Relaxed structures from a DFT study of an SnS-type monolayer of GeS; at +4% strain along the zigzag axis with the other axis held

They can include metastable forms, forms that only their symmetry keeps from distorting, and reference structures, such as a clean host or a free molecule. Many lattices were held, and may come from another functional.

A free-standing sheet (2 Ge and 2 S atoms), relaxed in r2SCAN+rVV10:
4
Lattice="4.596 0 0 0 3.6763 0 0 0 17" pbc="T T F"
S 0.209 0 7.355
Ge 2.507 1.838 7.376
Ge 0.209 0 9.624
S 2.507 1.838 9.645

A free-standing sheet (2 Ge and 2 S atoms), relaxed in r2SCAN+rVV10:
4
Lattice="4.596 0 0 0 3.6763 0 0 0 17" pbc="T T F"
Ge 2.861 1.838 7.188
S 4.451 0 7.483
S 2.153 1.838 9.476
Ge 0.562 0 9.77

A free-standing sheet (2 Ge and 2 S atoms), relaxed in r2SCAN+rVV10:
4
Lattice="4.596 0 0 0 3.6763 0 0 0 17" pbc="T T F"
Ge 1.925 1.838 7.16
S 0.306 0 7.485
S 2.41 1.838 9.515
Ge 0.791 0 9.84

A free-standing sheet (2 Ge and 2 S atoms), relaxed in r2SCAN+rVV10:
4
Lattice="4.596 0 0 0 3.6763 0 0 0 17" pbc="T T F"
Ge 2.507 2.046 7.346
S 0.209 3.469 7.405
S 2.507 1.63 9.595
Ge 0.209 0.208 9.654

A free-standing sheet (2 Ge and 2 S atoms), relaxed in r2SCAN+rVV10 while held at one point of the path of reversal:
4
Lattice="4.596 0 0 0 3.6763 0 0 0 17" pbc="T T F"
Ge 1.926 1.838 7.14
S 0.307 0 7.463
S 2.409 1.839 9.495
Ge 0.79 3.675 9.819

A free-standing sheet (2 Ge and 2 S atoms), relaxed in r2SCAN:
4
Lattice="4.6901 0 0 0 3.6767 0 0 0 17" pbc="T T F"
S 0.213 0 7.352
Ge 2.558 1.838 7.391
Ge 0.213 0 9.609
S 2.558 1.838 9.648

A free-standing sheet (2 Ge and 2 S atoms), relaxed in r2SCAN:
4
Lattice="4.6901 0 0 0 3.6767 0 0 0 17" pbc="T T F"
Ge 2.938 1.839 7.188
S 4.524 0 7.494
S 2.178 1.838 9.464
Ge 0.592 3.676 9.77

A free-standing sheet (2 Ge and 2 S atoms), relaxed in r2SCAN:
4
Lattice="4.6901 0 0 0 3.6767 0 0 0 17" pbc="T T F"
Ge 1.948 1.838 7.159
S 0.335 0 7.482
S 2.437 1.838 9.518
Ge 0.824 0 9.841

A free-standing sheet (2 Ge and 2 S atoms), relaxed in r2SCAN:
4
Lattice="4.6901 0 0 0 3.6767 0 0 0 17" pbc="T T F"
Ge 2.558 2.07 7.361
S 0.213 3.445 7.41
Ge 0.213 0.231 9.639
S 2.558 1.607 9.59

A free-standing sheet (2 Ge and 2 S atoms), relaxed in r2SCAN while held at one point of the path of reversal:
4
Lattice="4.6901 0 0 0 3.6767 0 0 0 17" pbc="T T F"
Ge 1.945 1.838 7.137
S 0.333 0 7.462
S 2.438 1.839 9.496
Ge 0.827 3.676 9.822

A free-standing sheet (2 Ge and 2 S atoms), relaxed in PBEsol:
4
Lattice="4.0314 0 0 0 3.8856 0 0 0 17" pbc="T T F"
S 0.183 0 7.32
Ge 2.199 1.943 7.349
Ge 0.183 0 9.651
S 2.199 1.943 9.68

A free-standing sheet (2 Ge and 2 S atoms), relaxed in PBEsol:
4
Lattice="4.0314 0 0 0 3.8856 0 0 0 17" pbc="T T F"
S 4.03 0.001 7.343
Ge 2.383 1.941 7.28
S 2.014 1.943 9.615
Ge 0.368 0 9.678

A free-standing sheet (2 Ge and 2 S atoms), relaxed in PBEsol:
4
Lattice="4.0314 0 0 0 3.8856 0 0 0 17" pbc="T T F"
S 0.235 0 7.332
Ge 1.99 1.943 7.318
Ge 0.392 0 9.682
S 2.147 1.943 9.668

A free-standing sheet (2 Ge and 2 S atoms), relaxed in PBEsol:
4
Lattice="4.0314 0 0 0 3.8856 0 0 0 17" pbc="T T F"
Ge 2.199 2.093 7.322
S 0.183 3.735 7.347
Ge 0.183 0.151 9.678
S 2.199 1.792 9.653

A free-standing sheet (2 Ge and 2 S atoms), relaxed in PBEsol while held at one point of the path of reversal:
4
Lattice="4.0314 0 0 0 3.8856 0 0 0 17" pbc="T T F"
Ge 2.2 2.095 7.301
S 0.183 3.734 7.327
S 2.199 1.792 9.631
Ge 0.182 0.15 9.658

A free-standing sheet (2 Ge and 2 S atoms), relaxed in LDA:
4
Lattice="3.9646 0 0 0 3.8635 0 0 0 17" pbc="T T F"
S 0.18 0 7.329
Ge 2.162 1.932 7.347
Ge 0.18 0 9.653
S 2.162 1.932 9.671

A free-standing sheet (2 Ge and 2 S atoms), relaxed in LDA:
4
Lattice="3.9646 0 0 0 3.8635 0 0 0 17" pbc="T T F"
S 0.01 0.001 7.345
Ge 2.333 1.929 7.286
S 1.992 1.933 9.614
Ge 0.35 0 9.672

A free-standing sheet (2 Ge and 2 S atoms), relaxed in LDA:
4
Lattice="3.9646 0 0 0 3.8635 0 0 0 17" pbc="T T F"
S 0.212 0 7.335
Ge 2.015 1.932 7.333
Ge 0.328 0 9.667
S 2.131 1.932 9.665

A free-standing sheet (2 Ge and 2 S atoms), relaxed in LDA:
4
Lattice="3.9646 0 0 0 3.8635 0 0 0 17" pbc="T T F"
Ge 2.162 2.078 7.322
S 0.18 3.717 7.354
S 2.162 1.785 9.646
Ge 0.18 0.146 9.678

A free-standing sheet (2 Ge and 2 S atoms), relaxed in LDA while held at one point of the path of reversal:
4
Lattice="3.9646 0 0 0 3.8635 0 0 0 17" pbc="T T F"
Ge 2.164 2.079 7.3
S 0.18 3.716 7.334
S 2.163 1.785 9.624
Ge 0.179 0.147 9.659
